Relaxed structures: amorphous SiO2/HfO2 with an oxide layer of 50% Ag and 50% Ti

Each slab has the added oxide between SiO2 below and HfO2 above. Learned potentials melted, quenched and relaxed it. DFT then relaxed only its middle, for up to 12 steps.

A slab (Ag4Hf24O106Si24Ti4), relaxed in r2SCAN:
162
Lattice="10.5 0 0 0 10.5 0 0 0 29" pbc="T T F"
O 10.209 9.089 5.447
O 7.659 10.104 5.438
O 9.969 1.146 5.535
O 5.078 9.391 5.512
O 5.818 1.536 5.552
O 4.571 6.675 5.629
O 2.568 8.235 5.648
O 1.618 2.688 5.798
Si 6.171 0 6.014
O 4.926 4.071 5.999
O 2.42 5.132 6.039
Si 9.177 10.267 5.968
Si 4.148 8.184 6.102
O 7.561 3.459 6.187
Si 1.2 8.951 6.162
O 1.77 10.483 6.174
Si 0.911 1.338 6.304
Si 6.017 2.934 6.392
Si 4.015 5.354 6.417
Si 1.333 4.062 6.633
O 10.188 4.301 6.639
Si 8.727 3.839 7.276
O 0.701 8.116 7.466
O 6.209 0.022 7.644
O 9.097 10.41 7.608
O 4.386 8.223 7.725
O 0.667 1.459 7.904
O 5.759 2.565 7.962
O 4.184 5.686 8.026
O 8.077 5.046 8.138
O 8.884 2.545 8.25
O 1.819 3.884 8.154
Si 9.695 1.157 8.494
Si 5.887 1.155 8.753
Si 4.749 7.035 8.785
O 6.361 6.863 8.995
Si 0.97 7.788 9.001
Ag 7.555 9.049 9.146
O 1.355 6.209 9.207
Si 7.326 5.608 9.437
O 4.539 0.857 9.527
Si 1.685 4.651 9.592
O 2.121 8.717 9.588
O 7.057 1.276 9.885
O 10.139 8.077 9.895
O 9.765 0.679 9.985
O 6.304 4.634 10.235
O 4.199 7.411 10.25
O 3.156 4.508 10.301
O 8.547 5.904 10.433
O 0.675 3.952 10.63
Si 3.063 8.415 10.877
Si 4.293 0.759 11.137
O 7.954 8.826 11.269
O 3.543 9.89 11.253
Si 9.479 8.409 11.379
Si 7.039 1.418 11.525
O 3.583 2.144 11.545
Si 9.909 0.669 11.595
Si 3.437 3.748 11.684
Si 6.295 4.4 11.849
O 5.691 0.644 11.987
O 0.363 1.865 12.018
Si 8.805 5.737 12.036
O 10.373 9.671 11.992
O 6.895 2.927 12.052
O 8.405 0.913 12.194
O 2.427 7.851 12.231
Si 0.487 3.484 12.332
O 4.758 4.416 12.374
O 9.57 7.117 12.422
O 9.679 4.479 12.493
O 7.266 5.467 12.604
O 2.141 3.963 12.666
O 3.485 10.269 13.75
Ti 2.447 8.825 13.884
O 0.435 3.147 14.103
Ag 7.811 9.709 14.055
O 0.853 9.276 14.633
O 3.804 2.627 14.778
O 1.59 5.865 14.779
Hf 2.228 3.9 14.867
Hf 4.54 0.803 15.056
O 3.371 7.949 15.152
O 6.475 0.673 15.363
Ag 9.36 6.152 15.394
Ag 5.7 3.934 15.542
O 9.1 0.733 15.558
O 8.6 4.125 15.801
Hf 10.026 2.578 15.926
O 9.029 8.29 15.911
Ti 2.623 6.545 16.042
Ti 10.391 9.873 16.072
O 3.595 4.994 16.153
O 0.933 1.079 16.389
O 1.234 3.629 16.573
O 3.861 10.478 16.628
Hf 7.515 0.793 17.196
O 6.224 2.557 17.38
O 1.159 9.326 17.385
O 6.557 9.396 17.425
O 6.91 6.112 17.498
O 8.863 2.311 17.631
O 1.737 6.102 17.599
Hf 7.973 7.95 17.624
Hf 2.381 0.654 17.791
Hf 7.888 4.118 17.775
O 3.248 2.513 17.927
O 9.074 9.981 17.907
Ti 2.599 4.264 18.009
O 9.439 4.951 18.484
O 4.391 7.698 18.621
O 4.252 4.567 18.826
O 9.495 7.605 18.844
Hf 5.314 9.436 19.047
Hf 5.106 2.403 19.067
Hf 0.386 6.093 19.123
Hf 5.538 6.142 19.066
Hf 0.139 9.357 19.143
O 4.094 0.548 19.181
O 6.633 0.819 19.291
O 1.335 0.511 19.482
O 6.692 4.206 19.495
O 1.583 4.378 19.494
O 6.793 7.837 19.55
O 1.404 7.832 19.633
O 0.263 2.506 21.178
O 5.514 2.509 21.182
O 0.269 6.01 21.18
O 5.517 6.007 21.181
O 0.266 9.511 21.181
O 5.517 9.51 21.182
O 2.792 2.509 21.38
O 8.043 2.507 21.377
O 2.796 6.007 21.378
O 8.045 6.008 21.375
O 2.795 9.509 21.378
O 8.043 9.508 21.385
Hf 1.681 0.757 21.663
Hf 6.931 0.758 21.667
Hf 1.681 4.258 21.665
Hf 6.931 4.258 21.664
Hf 1.683 7.758 21.664
Hf 6.932 7.757 21.666
Hf 4.267 2.507 22.769
Hf 9.518 2.506 22.765
Hf 4.269 6.006 22.768
Hf 9.518 6.006 22.766
Hf 4.269 9.508 22.767
Hf 9.521 9.507 22.769
O 0.317 0.759 23.138
O 5.565 0.759 23.14
O 0.314 4.257 23.135
O 5.564 4.257 23.138
O 0.316 7.759 23.137
O 5.565 7.756 23.139
O 3.123 0.758 23.191
O 8.375 0.76 23.193
O 3.122 4.258 23.193
O 8.373 4.258 23.188
O 3.125 7.758 23.19
O 8.374 7.755 23.192

A slab (Ag4Hf24O106Si24Ti4), relaxed in r2SCAN:
162
Lattice="10.5 0 0 0 10.5 0 0 0 29" pbc="T T F"
O 7.376 3.233 5.142
O 6.539 0.26 5.55
Si 7.037 1.801 5.927
O 9.09 5.178 6.042
O 6.461 5.6 6.096
Si 7.638 4.477 6.183
O 8.537 1.467 6.455
O 10.352 9.984 6.511
O 4.227 7.091 6.556
O 6.605 8.215 6.615
O 0.634 2.072 6.735
O 5.668 2.308 6.667
O 10.481 7.232 6.77
Si 6.073 9.755 6.766
Si 5.798 6.813 6.925
O 4.453 9.65 6.904
Si 9.944 0.983 7.041
O 2.06 8.692 7.037
O 3.15 3.108 7.132
O 0.946 4.693 7.144
Si 10.15 5.696 7.167
Si 0.469 8.68 7.287
Si 3.575 8.362 7.373
Si 1.544 3.213 7.473
O 7.687 3.846 7.681
Si 4.573 2.698 7.793
O 6.627 10.364 8.182
O 5.784 6.479 8.532
O 9.738 0.863 8.642
O 4.537 1.378 8.749
O 5.279 3.87 8.707
O 9.519 5.755 8.661
O 0.088 8.867 8.869
O 3.736 7.984 8.963
O 1.504 2.949 9.061
Si 6.876 3.673 9.065
Si 5.978 0.838 9.314
O 6.957 2.116 9.607
Si 4.819 7.014 9.683
Si 10.322 10.266 9.678
O 7.541 4.656 10.146
Si 8.875 5.601 10.143
O 1.222 0.448 10.178
O 4.181 5.647 10.178
Si 1.416 2.065 10.462
O 5.572 10.468 10.582
O 9.188 10.014 10.814
O 8.446 6.954 10.957
O 5.535 7.676 10.977
O 9.968 4.911 11.104
O 1.979 5.144 11.134
O 0.077 2.429 11.323
O 2.716 2.259 11.431
Si 3.495 5.395 11.587
Si 0.684 5.566 11.961
O 0.283 7.147 12.086
Si 5.514 0.07 12.182
O 4.251 4.138 12.28
Si 8.607 10.125 12.323
O 3.562 6.786 12.45
Si 9.171 7.191 12.419
Si 4.921 7.705 12.497
O 4.914 1.5 12.649
O 7.065 10.488 12.605
Si 3.714 2.631 12.675
O 4.708 9.298 12.807
Si 10.237 2.151 12.896
O 8.812 8.662 13.024
O 9.391 0.772 13.09
Ag 7.167 4.42 13.278
O 1.008 5.035 13.447
O 8.859 6.072 13.544
O 1.115 1.84 13.623
O 9.339 3.333 13.594
O 5.825 6.959 13.6
O 3.407 2.761 14.267
Ti 10.247 4.934 14.747
Ag 8.194 2.309 15.146
O 5.62 4.158 15.063
Ti 5.421 5.999 15.186
Ag 8.618 7.917 15.403
Hf 1.696 2.065 15.482
O 0.477 3.642 15.725
Ti 4.954 2.472 15.788
O 10.388 6.317 15.921
O 3.883 6.467 15.955
Ag 0.656 8.977 16.004
O 0.341 0.699 16.056
O 3.547 1.163 16.099
O 6.773 6.657 16.163
O 6.514 1.58 16.255
O 4.599 2.984 17.471
O 1.731 2.303 17.723
O 1.675 7.566 17.689
O 8.761 2.192 17.782
O 8.769 4.96 17.848
O 8.833 7.54 17.808
O 8.63 10.267 17.808
O 1.741 5.024 17.85
Hf 3.337 6.268 17.881
O 5.337 0.14 18.03
O 5.28 5.451 18.025
O 1.836 10.301 18.002
Ti 7.176 1.034 18.057
Hf 10.476 1.025 18.069
Hf 7.191 6.243 18.093
Hf 0.021 6.298 18.052
Hf 3.451 1.118 18.18
O 3.763 7.89 19.051
O 6.796 2.508 19.2
Hf 8.738 3.595 19.322
Hf 5.161 3.855 19.329
O 6.822 7.854 19.266
Hf 1.797 8.862 19.337
Hf 8.773 8.921 19.333
Hf 1.722 3.663 19.354
Hf 5.3 9.194 19.428
O 0.006 2.505 19.557
O 0.042 7.759 19.582
O 3.5 2.539 19.654
O 7.042 4.986 19.822
O 10.489 5.026 19.781
O 3.444 5.101 19.781
O 10.447 10.267 19.75
O 7.103 10.357 19.823
O 3.511 10.286 19.874
O 1.756 3.895 21.478
O 5.25 3.896 21.476
O 8.753 3.901 21.472
O 1.75 9.147 21.474
O 5.259 9.148 21.473
O 8.749 9.149 21.475
O 1.752 1.171 21.674
O 5.255 1.172 21.668
O 8.753 1.177 21.659
O 1.755 6.421 21.67
O 5.253 6.423 21.666
O 8.752 6.424 21.667
Hf 0 0.059 21.958
Hf 3.502 0.059 21.957
Hf 7.005 0.056 21.957
Hf 0.002 5.31 21.957
Hf 3.503 5.306 21.962
Hf 7.002 5.308 21.957
Hf 1.752 2.644 23.062
Hf 5.255 2.641 23.059
Hf 8.752 2.643 23.054
Hf 1.753 7.893 23.058
Hf 5.254 7.893 23.057
Hf 8.752 7.893 23.058
O 0.001 3.936 23.429
O 3.502 3.934 23.436
O 7.001 3.933 23.427
O 3.503 9.186 23.426
O 7.002 9.185 23.433
O 10.498 9.186 23.43
O 3.504 1.494 23.485
O 7.007 1.492 23.482
O 10.498 1.495 23.485
O 0.002 6.744 23.483
O 3.504 6.745 23.485
O 7.001 6.742 23.484

A slab (Ag4Hf24O106Si24Ti4), relaxed in r2SCAN:
162
Lattice="10.5 0 0 0 10.5 0 0 0 29" pbc="T T F"
O 6.931 1.698 5.306
O 6.355 4.455 5.536
O 7.755 9.486 5.53
O 8.863 3.273 5.655
O 6.727 7.056 5.805
O 9.401 7.14 5.893
Si 7.271 3.165 5.95
Si 6.895 0.259 6.108
O 0.881 2.665 6.143
O 5.298 10.439 6.11
O 4.234 6.1 6.22
Si 8.002 7.991 6.192
Si 5.842 5.8 6.351
O 1.516 6.285 6.359
O 3.029 1.208 6.728
Si 10.006 3.238 6.792
O 3.01 3.944 6.75
Si 2.876 5.554 6.944
Si 10.464 6.344 6.899
Si 2.219 2.569 7.062
O 10.113 4.796 7.238
Si 4.367 0.51 7.314
O 7.133 3.147 7.563
O 7.339 0.576 7.666
O 8.03 8.326 7.777
O 6.109 5.636 7.938
O 9.803 2.257 8.111
O 5.075 1.674 8.216
O 10.271 7.116 8.323
O 4.183 9.731 8.276
Si 6.678 1.872 8.433
O 2.779 5.827 8.544
O 1.797 2.549 8.642
Si 8.895 7.682 8.982
Si 6.357 6.375 9.346
Si 0.352 2.295 9.361
O 5.43 7.704 9.396
O 7.94 6.57 9.61
Si 4.226 8.785 9.604
O 2.797 8.009 9.842
O 6.984 2.217 9.985
Si 2.53 6.421 9.998
O 9.268 8.794 10.049
O 0.337 0.955 10.261
O 0.002 3.501 10.403
O 6.054 5.365 10.541
O 1.169 5.811 10.624
O 3.6 5.812 11.025
O 4.506 9.579 10.977
O 4.812 3.241 11.157
Si 6.265 2.493 11.428
Si 0.855 4.426 11.416
Si 4.803 4.852 11.382
Si 9.318 8.572 11.643
Si 10.288 0.647 11.767
O 8.74 0.96 11.968
O 2.143 3.626 11.988
O 9.786 7.084 11.992
O 0 9.576 12.149
O 6.071 1.143 12.221
O 7.886 8.831 12.295
O 6.976 3.548 12.547
Si 4.21 9.75 12.565
O 3.462 0.705 12.759
O 10.465 4.821 12.773
O 0.632 1.496 12.864
O 5.013 5.121 12.979
Ti 2.315 2.077 13.1
O 3.121 8.664 13.096
Hf 7.426 0.032 13.229
Si 10.429 6.401 13.29
O 1.513 6.75 13.496
O 5.537 9.521 13.498
Ag 9.29 3.192 13.72
Si 6.135 4.236 13.801
Ag 2.933 4.916 14.104
Ag 6.388 7.465 14.343
Si 2.359 7.908 14.303
O 8.129 1.609 14.566
O 9.69 6.842 14.626
Ag 4.975 0.972 14.806
O 2.402 2.523 14.797
O 5.43 3.191 14.828
O 6.747 5.25 14.911
O 8.27 9.53 14.918
O 1.407 8.853 15.249
O 3.375 7.296 15.416
Hf 9.763 8.537 15.778
Ti 8.315 0.746 16.114
O 3.322 0.665 16.305
O 3.029 4.465 16.304
O 6.545 0.42 16.447
O 10.074 10.471 16.429
Ti 5.999 4.16 16.509
Ti 3.032 2.513 16.661
Hf 2.997 9.241 16.9
O 7.49 3.679 17.223
Hf 3.326 6.093 17.379
O 8.814 7.986 17.353
O 4.697 2.699 17.535
O 1.753 7.431 17.619
O 4.454 7.869 17.582
O 1.536 2.408 17.735
O 5.229 5.308 17.658
O 8.699 1.554 17.807
Hf 5.79 0.804 18.235
O 1.695 9.93 18.204
Hf 0.076 0.757 18.279
O 4.231 10.158 18.521
O 10.071 4.321 19.024
O 6.779 9.682 18.991
Hf 8.313 3.343 19.133
O 3.064 4.834 19.05
Hf 8.369 8.342 19.256
O 9.963 9.666 19.315
Hf 1.187 8.294 19.367
Hf 5.02 8.481 19.4
Hf 1.372 3.626 19.526
Hf 4.769 3.828 19.496
O 6.478 1.942 19.678
O 6.685 4.344 19.661
O 6.634 7.278 19.742
O 10.299 1.995 19.802
O 10.083 7.183 19.762
O 3.129 7.641 19.83
O 3.142 2.409 19.864
O 1.367 0.234 21.37
O 4.87 0.234 21.369
O 8.365 0.228 21.367
O 1.362 5.483 21.368
O 4.868 5.485 21.365
O 8.371 5.478 21.366
O 1.368 2.759 21.558
O 4.867 2.76 21.556
O 8.367 2.754 21.562
O 1.368 8.009 21.559
O 4.867 8.011 21.557
O 8.369 8.005 21.559
Hf 3.116 6.895 21.848
Hf 6.616 6.892 21.846
Hf 3.117 1.643 21.851
Hf 6.616 1.641 21.852
Hf 10.118 1.64 21.851
Hf 10.117 6.889 21.852
Hf 1.367 4.227 22.95
Hf 4.867 4.228 22.947
Hf 8.367 4.226 22.95
Hf 1.368 9.476 22.951
Hf 4.868 9.477 22.95
Hf 8.367 9.474 22.95
O 3.118 0.268 23.322
O 6.618 0.268 23.326
O 10.115 0.266 23.322
O 3.116 5.519 23.318
O 6.617 5.519 23.318
O 10.115 5.516 23.327
O 3.118 3.078 23.376
O 6.614 3.078 23.377
O 10.119 3.075 23.377
O 3.118 8.326 23.378
O 6.616 8.326 23.373
O 10.118 8.325 23.378

A slab (Ag4Hf24O106Si24Ti4), relaxed in r2SCAN:
162
Lattice="10.5 0 0 0 10.5 0 0 0 29" pbc="T T F"
O 0.493 5.216 5.285
O 2.573 7.153 5.473
O 10.473 7.84 5.728
O 10.097 2.412 5.888
Si 1.056 6.641 5.91
O 5.292 7.533 5.992
O 3.752 9.564 6.025
O 7.954 8.522 6.138
Si 0.107 3.94 6.277
Si 3.743 7.962 6.325
O 7.368 5.939 6.353
O 5.491 1.182 6.491
Si 6.806 7.455 6.608
O 10.063 10.273 6.615
Si 9.496 8.738 6.68
O 2.925 1.389 6.764
Si 4.159 0.345 6.917
O 8.011 1.134 7.025
Si 9.605 1.288 6.997
O 1.523 3.655 6.981
O 6.892 3.44 7.145
O 9.396 4.462 7.215
Si 6.64 1.864 7.422
Si 7.82 4.749 7.378
O 1.114 6.364 7.503
Si 2.595 2.684 7.654
O 3.295 7.754 7.889
O 3.906 3.559 7.974
O 6.683 7.696 8.22
O 9.544 8.254 8.241
O 5.128 5.672 8.442
O 10.08 1.79 8.491
O 4.412 10.347 8.453
Si 2.109 6.927 8.634
O 7.615 5.301 8.897
O 6.284 1.548 8.988
O 2.072 2.208 9.091
Si 4.027 4.717 9.095
Si 6.416 6.373 9.105
O 2.722 5.629 9.369
Si 5.375 0.404 9.692
Si 0.602 2.022 9.693
O 1.185 7.706 9.694
Si 10.053 7.822 9.718
O 6.621 10.006 10.284
O 0.067 3.368 10.405
O 9.306 6.541 10.392
O 4.324 4.042 10.526
O 6.41 6.921 10.612
O 0.728 0.768 10.689
O 9.739 9.07 10.663
O 4.559 0.764 11.029
Si 10.305 10.276 11.547
O 8.144 4.175 11.715
Si 8.898 5.639 11.72
Si 7.367 10.487 11.659
O 8.908 0.629 11.761
Si 0.41 3.784 11.938
O 1.998 3.715 12.021
Si 3.596 3.958 11.984
Si 6.811 7.611 12.034
O 6.764 1.345 12.307
O 10.385 5.285 12.315
O 7.494 9.049 12.379
O 2.736 0.26 12.558
Si 4.172 1.049 12.634
O 7.932 6.585 12.648
Ti 8.199 2.57 12.706
O 4.171 2.676 12.739
O 3.821 5.371 12.707
O 5.373 7.783 12.708
O 10.142 2.717 12.892
O 0.467 9.716 12.891
Ti 4.006 6.971 13.508
O 2.6 8.179 13.506
Si 1.983 9.705 13.548
O 4.683 0.618 14.117
Ag 1.217 2.115 14.41
O 7.833 2.814 14.396
O 4.852 6.554 15.04
O 1.976 10.292 15.035
Ag 0.547 5.792 15.122
O 9.033 5.205 15.217
Ag 7.099 6.294 15.239
Ti 8.8 3.567 15.857
Hf 3.734 0.556 15.95
O 4.109 9.027 16.101
O 2.594 2.254 16.196
O 10.205 2.57 16.183
O 2.323 6.106 16.206
Ti 3.81 7.331 16.471
Ag 6.746 9.286 17.393
O 5.057 0.97 17.571
O 7.926 3.919 17.552
O 7.827 0.836 17.726
Hf 1.241 2.131 17.695
O 7.785 7.185 17.689
O 2.599 0.262 17.779
O 5.071 7.015 17.775
O 0.085 0.434 17.945
O 0.084 7.634 17.924
O 5.369 4.014 17.973
O 0.507 4.135 17.984
O 2.64 7.774 18.004
Hf 1.315 5.991 18.071
Hf 6.615 2.274 18.27
Hf 6.657 5.677 18.302
Hf 1.286 9.312 18.431
O 2.812 2.459 19.104
O 2.864 5.594 19.265
Hf 3.97 0.504 19.355
Hf 9.08 0.533 19.361
Hf 9.432 3.991 19.447
Hf 9.068 7.554 19.356
Hf 4.026 3.989 19.479
Hf 4.065 7.673 19.507
O 8.118 9.276 19.51
O 8.028 2.413 19.709
O 8.084 5.624 19.678
O 0.076 2.284 19.804
O 5.232 9.309 19.75
O 5.306 2.185 19.901
O 0.1 5.831 19.854
O 5.367 5.847 19.94
O 2.736 9.367 19.868
O 0.044 9.275 19.956
O 4.173 0.54 21.545
O 9.423 0.537 21.541
O 4.173 4.044 21.548
O 9.424 4.038 21.537
O 4.172 7.54 21.548
O 9.422 7.537 21.538
O 1.453 0.536 21.745
O 6.702 0.536 21.732
O 1.454 4.035 21.742
O 6.703 4.036 21.733
O 1.453 7.538 21.743
O 6.699 7.534 21.74
Hf 0.34 2.286 22.027
Hf 5.588 2.286 22.023
Hf 0.34 5.786 22.023
Hf 5.585 5.784 22.031
Hf 0.339 9.286 22.026
Hf 5.588 9.286 22.025
Hf 2.927 0.536 23.133
Hf 8.174 0.534 23.124
Hf 2.925 4.036 23.134
Hf 8.176 4.034 23.122
Hf 2.925 7.536 23.135
Hf 8.176 7.533 23.124
O 4.223 2.29 23.5
O 7.029 2.284 23.546
O 9.471 2.289 23.497
O 4.222 5.787 23.509
O 9.472 5.784 23.495
O 4.224 9.289 23.504
O 7.031 9.287 23.547
O 9.472 9.283 23.498
O 1.78 2.287 23.559
O 1.78 5.787 23.554
O 7.03 5.782 23.552
O 1.781 9.287 23.558

A slab (Ag4Hf24O106Si24Ti4), relaxed in r2SCAN:
162
Lattice="10.5 0 0 0 10.5 0 0 0 29" pbc="T T F"
O 1.396 0.926 5.476
O 4.021 1.155 5.518
O 2.792 8.955 5.523
O 6.609 2.054 5.671
O 0.823 3.657 5.782
Si 2.76 0.124 5.936
O 9.337 1.757 5.923
O 4.731 3.863 6.046
O 4.261 6.503 5.973
Si 0.438 2.083 6.166
Si 5.057 2.26 6.204
O 1.676 6.366 6.37
Si 2.963 7.455 6.354
O 9.622 5.495 6.583
Si 7.914 2.068 6.677
Si 0.707 5.04 6.72
Si 5.08 5.308 6.771
O 6.716 5.609 6.784
O 8.079 3.522 7.381
Si 8.201 5.135 7.353
O 2.84 0.066 7.555
O 0.707 1.94 7.748
O 5.08 1.998 7.817
O 3.342 8.028 7.831
O 7.493 1.018 7.867
O 5.368 9.921 8.13
O 1.086 4.467 8.232
O 4.499 5.243 8.3
Si 3.788 9.513 8.324
Si 6.01 0.874 8.546
O 8.447 5.785 8.81
Si 0.792 3.009 8.951
O 9.555 8.14 9.279
O 9.813 3.011 9.676
O 9.488 0.409 9.83
Ag 7.227 3.752 9.938
Si 4.524 5.641 9.889
Si 9.336 6.641 9.884
O 3.353 9.558 9.863
O 1.815 2.411 10.049
O 5.973 1.198 10.138
O 3.883 7.044 10.331
Si 9.326 9.37 10.348
O 6.083 5.722 10.365
O 0.16 5.947 10.519
Si 9.456 1.778 10.699
O 3.807 4.439 10.688
O 7.783 9.26 10.835
Si 3.814 8.519 11.019
O 8.371 6.752 11.144
O 0.106 9.194 11.322
O 8.023 2.041 11.378
O 5.203 9.085 11.542
Si 1.647 1.866 11.601
Si 6.52 1.425 11.692
Si 6.996 6.125 11.697
O 0.047 1.831 11.878
O 2.089 0.372 11.981
Si 0.448 5.736 12.148
Si 3.176 4.342 12.191
O 2.625 8.445 12.153
Si 6.809 9.032 12.182
O 2.031 5.452 12.299
Si 1.337 9.461 12.339
O 7.381 4.739 12.37
O 5.76 2.607 12.471
O 2.532 2.881 12.465
O 6.377 7.34 12.537
O 6.603 0.155 12.642
O 10.091 4.513 12.781
O 0.108 7.033 13.007
O 4.328 4.591 13.299
O 8.088 8.849 13.313
Si 5.382 3.449 13.85
O 0.624 9.387 13.784
Ti 8.622 4.505 13.887
Ag 4.448 7.88 14.037
Ti 9.429 8.014 14.058
O 8.456 6.262 14.495
O 6.577 4.213 14.671
O 4.668 2.395 14.827
O 9.944 1.192 15.076
O 5.13 9.618 15.412
O 2.25 0.345 15.469
O 9.012 3.8 15.492
Ti 0.439 10.389 15.467
Ag 7.93 1.26 15.707
O 9.578 8.796 15.682
O 5.777 6.908 15.762
Hf 4.118 0.781 15.885
Ti 7.124 5.799 15.89
Ag 2.157 3.834 16.852
O 6.328 1.497 17.097
O 8.014 6.852 17.117
Hf 5.421 8.477 17.124
O 7.189 4.49 17.424
O 4.149 4.723 17.424
O 0.224 5.013 17.378
O 3.568 7.452 17.366
Hf 9.43 3.573 17.538
O 0.333 10.094 17.454
O 3.773 2.024 17.562
O 0.495 7.595 17.622
O 7.255 9.453 17.557
O 3.879 9.919 17.572
Hf 9.136 8.547 17.762
O 0.567 2.414 17.917
Hf 5.478 3.317 17.908
Hf 2.116 8.687 18.043
O 8.744 1.906 18.678
O 5.744 7.133 18.727
Hf 7.171 0.609 18.866
Hf 3.854 6.021 18.93
Hf 0.087 0.885 19.003
Hf 7.413 5.982 19.015
Hf 0.443 6.085 19.038
Hf 4.009 0.742 19.122
O 9.062 7.236 19.32
O 5.619 2.009 19.448
O 9.114 4.645 19.383
O 9.05 9.97 19.406
O 2.055 10.318 19.432
O 5.614 4.702 19.512
O 2.123 4.859 19.485
O 2.181 7.405 19.496
O 5.525 9.938 19.502
O 0.327 0.658 21.139
O 3.837 0.658 21.141
O 7.326 0.658 21.142
O 0.331 5.909 21.139
O 3.835 5.907 21.14
O 7.329 5.909 21.14
O 0.331 3.378 21.328
O 3.833 3.377 21.33
O 7.335 3.378 21.332
O 0.327 8.629 21.342
O 3.83 8.629 21.339
O 7.325 8.627 21.341
Hf 2.083 4.492 21.617
Hf 5.583 4.495 21.617
Hf 9.082 4.493 21.618
Hf 2.079 9.74 21.623
Hf 5.578 9.745 21.628
Hf 9.075 9.741 21.625
Hf 0.329 1.905 22.722
Hf 3.831 1.906 22.724
Hf 7.331 1.907 22.726
Hf 0.327 7.152 22.728
Hf 3.829 7.153 22.728
Hf 7.325 7.152 22.729
O 2.079 0.606 23.095
O 5.579 0.61 23.105
O 9.076 0.607 23.098
O 2.08 3.048 23.142
O 5.582 3.053 23.143
O 9.084 3.051 23.148
O 2.079 5.853 23.095
O 5.58 5.855 23.099
O 9.079 5.855 23.097
O 2.079 8.296 23.151
O 5.576 8.3 23.157
O 9.075 8.297 23.153

A slab (Ag4Hf24O106Si24Ti4), relaxed in r2SCAN:
162
Lattice="10.5 0 0 0 10.5 0 0 0 28" pbc="T T F"
O 1.267 0.123 5.004
O 0.49 7.967 5.108
O 6.557 0.323 5.198
O 2.345 2.781 5.175
O 9.202 10.196 5.245
O 3.813 0.568 5.316
O 9.549 5.747 5.496
Si 2.338 1.19 5.633
O 5.148 8.707 5.605
Si 0.176 9.542 5.576
O 1.743 5.409 5.661
O 7.135 4.186 5.822
O 4.388 4.452 5.889
Si 0.481 6.482 5.894
O 7.004 6.656 5.917
Si 5.132 10.328 5.861
Si 2.765 4.144 6.031
Si 7.849 10.387 6.129
Si 8.097 5.47 6.197
Si 6.256 7.944 6.536
Si 5.749 4.013 6.712
O 7.51 8.94 6.8
O 1.971 1.234 7.217
O 0.181 9.492 7.19
O 5.652 2.505 7.266
O 7.8 0.941 7.39
O 5.297 0.058 7.487
O 0.517 6.892 7.468
O 2.685 3.723 7.601
O 8.501 5.274 7.772
O 5.387 7.601 7.866
Si 6.307 1.23 8.038
O 5.978 4.854 8.103
Si 2.272 2.344 8.346
Si 0.326 8.301 8.258
Ag 9.166 2.332 8.882
Si 7.444 4.992 8.984
O 9.422 8.16 9.067
O 0.941 2.418 9.306
O 3.49 2.05 9.378
Si 5.031 7.922 9.411
O 1.441 8.424 9.377
O 3.893 9.107 9.44
O 6.345 1.251 9.621
O 7.738 3.657 9.732
Ag 4.119 4.66 9.812
O 7.695 6.308 9.952
O 6.3 8.767 10.012
O 4.531 6.689 10.245
Si 2.563 9.068 10.31
Si 8.889 7.345 10.364
O 2.141 0.108 10.598
Si 3.126 1.351 10.839
O 0.892 4.492 10.798
Si 0.829 2.895 10.909
O 10.149 6.682 11.134
Si 6.062 1.264 11.212
O 4.496 0.967 11.539
O 8.366 8.398 11.486
Si 6.856 8.953 11.504
O 2.239 2.45 11.623
O 10.038 2.343 11.675
O 6.36 2.736 11.78
O 2.702 8.392 11.758
O 6.87 0.039 11.888
Si 0.424 5.541 11.944
O 5.485 5.258 12.527
O 5.983 8.063 12.529
O 1.816 6.068 12.624
Si 6.205 3.846 12.943
Si 2.549 7.452 13.037
O 10.079 4.815 13.088
Si 5.535 6.727 13.302
O 7.704 4.258 13.429
Hf 9.414 2.896 13.523
O 3.966 7.009 13.733
O 5.324 3.133 14.111
O 1.609 8.212 14.128
Ag 3.3 4.442 14.242
O 7.833 1.739 14.3
O 0.692 2.273 14.283
O 6.556 6.518 14.545
Hf 8.161 5.452 15.092
Ti 6.353 2.024 15.292
O 5.142 0.629 15.54
O 9.652 3.956 15.496
O 9.673 6.882 15.647
Ti 0.941 7.857 15.77
Ti 0.91 2.762 15.962
O 7.066 3.782 15.976
O 2.428 3.841 16.222
O 1.967 6.595 16.389
O 9.782 1.585 16.57
O 1.983 1.398 16.911
O 2.326 9.033 16.938
O 10.272 9.057 16.952
Hf 3.884 0.225 17.055
O 4.852 8.872 17.131
O 7.336 1.601 17.151
Hf 8.642 3.264 17.191
O 7.908 5.652 17.191
O 7.679 8.958 17.247
O 4.615 2.254 17.308
O 4.571 5.449 17.262
Hf 8.921 0.098 17.549
Hf 3.641 7.312 17.503
Hf 8.964 7.399 17.576
Ti 3.716 3.809 17.657
O 0.131 3.363 17.951
O 5.155 0.235 18.726
Ag 0.494 5.351 18.675
Hf 6.315 5.502 18.691
Hf 1.181 9.037 18.713
Hf 6.25 8.964 18.719
Hf 1.236 1.816 18.766
Hf 6.149 2.006 18.814
O 10.405 0.249 18.923
O 5.224 7.186 18.935
O 10.419 7.433 18.881
O 7.784 3.601 19.043
O 2.527 0.189 19.149
O 2.593 3.463 19.079
O 5.242 3.83 19.069
O 2.587 7.501 19.134
O 7.701 0.205 19.214
O 7.689 7.217 19.197
O 1.352 1.968 20.831
O 6.598 1.974 20.837
O 1.343 5.472 20.835
O 6.595 5.468 20.822
O 1.345 8.963 20.837
O 6.598 8.964 20.83
O 3.876 1.966 21.03
O 9.125 1.971 21.025
O 3.869 5.468 21.024
O 9.123 5.471 21.034
O 3.873 8.966 21.025
O 9.124 8.972 21.038
Hf 2.761 0.217 21.316
Hf 8.012 0.221 21.321
Hf 2.76 3.717 21.314
Hf 8.009 3.721 21.315
Hf 2.755 7.218 21.319
Hf 8.011 7.22 21.315
Hf 0.095 1.97 22.414
Hf 5.344 1.968 22.42
Hf 0.094 5.469 22.422
Hf 5.346 5.467 22.407
Hf 0.096 8.969 22.424
Hf 5.344 8.965 22.413
O 1.389 0.219 22.787
O 4.198 0.216 22.843
O 6.637 0.217 22.788
O 9.449 0.226 22.849
O 1.389 3.721 22.787
O 4.198 3.719 22.841
O 6.638 3.724 22.787
O 9.447 3.718 22.844
O 1.388 7.22 22.797
O 4.197 7.217 22.84
O 6.637 7.214 22.783
O 9.446 7.22 22.849
